Relaxed crystal structures

Li2Al (Cmcm), relaxed in r2SCAN:
{"group": "Cmcm", "cell": {"a": 4.602, "b": 9.697, "c": 4.45}, "sites": [["Li", "4c", 0, 0.0901, 0.25], ["Li", "4c", 0, 0.7407, 0.25], ["Al", "4c", 0, 0.4251, 0.25]]}

Li3Al4 (P-4m2), relaxed in r2SCAN:
{"group": "P-4m2", "cell": {"a": 4.399, "c": 6.352}, "sites": [["Li", "1c", 0.5, 0.5, 0.5], ["Li", "2g", 0, 0.5, 0.2305], ["Al", "1d", 0, 0, 0.5], ["Al", "1b", 0.5, 0.5, 0], ["Al", "2g", 0, 0.5, 0.7632]]}

Li2AlB2 (R-3m), relaxed in PBE:
{"group": "R-3m", "cell": {"a": 2.954, "c": 24.668}, "sites": [["Al", "3a", 0, 0, 0], ["Li", "6c", 0, 0, 0.4381], ["B", "6c", 0, 0, 0.1665]]}

Li3Al (Fm-3m), relaxed in r2SCAN:
{"group": "Fm-3m", "cell": {"a": 6.482}, "sites": [["Al", "4a", 0, 0, 0], ["Li", "4b", 0.5, 0.5, 0.5], ["Li", "8c", 0.25, 0.25, 0.25]]}

Li3Al5 (Cmmm), relaxed in r2SCAN:
{"group": "Cmmm", "cell": {"a": 7.94, "b": 8.277, "c": 3.923}, "sites": [["Li", "2a", 0, 0, 0], ["Li", "4h", 0.2503, 0, 0.5], ["Al", "2b", 0.5, 0, 0], ["Al", "4e", 0.25, 0.25, 0], ["Al", "4j", 0, 0.253, 0.5]]}

Li2CaAl (Fm-3m), relaxed in PBE:
{"group": "Fm-3m", "cell": {"a": 6.95}, "sites": [["Al", "4a", 0, 0, 0], ["Ca", "4b", 0.5, 0.5, 0.5], ["Li", "8c", 0.25, 0.25, 0.25]]}

Li2SrAl (Fm-3m), relaxed in r2SCAN:
{"group": "Fm-3m", "cell": {"a": 7.247}, "sites": [["Al", "4a", 0, 0, 0], ["Sr", "4b", 0.5, 0.5, 0.5], ["Li", "8c", 0.25, 0.25, 0.25]]}

NaLiAl (Imma), relaxed in r2SCAN:
{"group": "Imma", "cell": {"a": 5.856, "b": 5.438, "c": 8.287}, "sites": [["Na", "4e", 0, 0.25, 0.1333], ["Al", "4b", 0, 0, 0.5], ["Li", "4d", 0.25, 0.25, 0.75]]}

LiAlSi (P4/nmm), relaxed in PBE:
{"group": "P4/nmm", "origin": 1, "cell": {"a": 4.001, "c": 6.67}, "sites": [["Al", "2a", 0, 0, 0], ["Si", "2c", 0, 0.5, 0.2384], ["Li", "2c", 0, 0.5, 0.6384]]}

Li2Al3Si (P-4m2), relaxed in r2SCAN:
{"group": "P-4m2", "cell": {"a": 4.194, "c": 6.335}, "sites": [["Li", "1a", 0, 0, 0], ["Li", "1c", 0.5, 0.5, 0.5], ["Al", "1d", 0, 0, 0.5], ["Si", "1b", 0.5, 0.5, 0], ["Al", "2g", 0, 0.5, 0.7632]]}

Li2Al3Si (P-4m2), relaxed in r2SCAN:
{"group": "P-4m2", "cell": {"a": 4.181, "c": 6.349}, "sites": [["Li", "2g", 0, 0.5, 0.2343], ["Al", "1d", 0, 0, 0.5], ["Si", "1b", 0.5, 0.5, 0], ["Al", "2g", 0, 0.5, 0.7644]]}

Li2HgAl (F-43m), relaxed in r2SCAN:
{"group": "F-43m", "cell": {"a": 6.385}, "sites": [["Hg", "4a", 0, 0, 0], ["Al", "4c", 0.25, 0.25, 0.25], ["Li", "4b", 0.5, 0.5, 0.5], ["Li", "4d", 0.75, 0.75, 0.75]]}
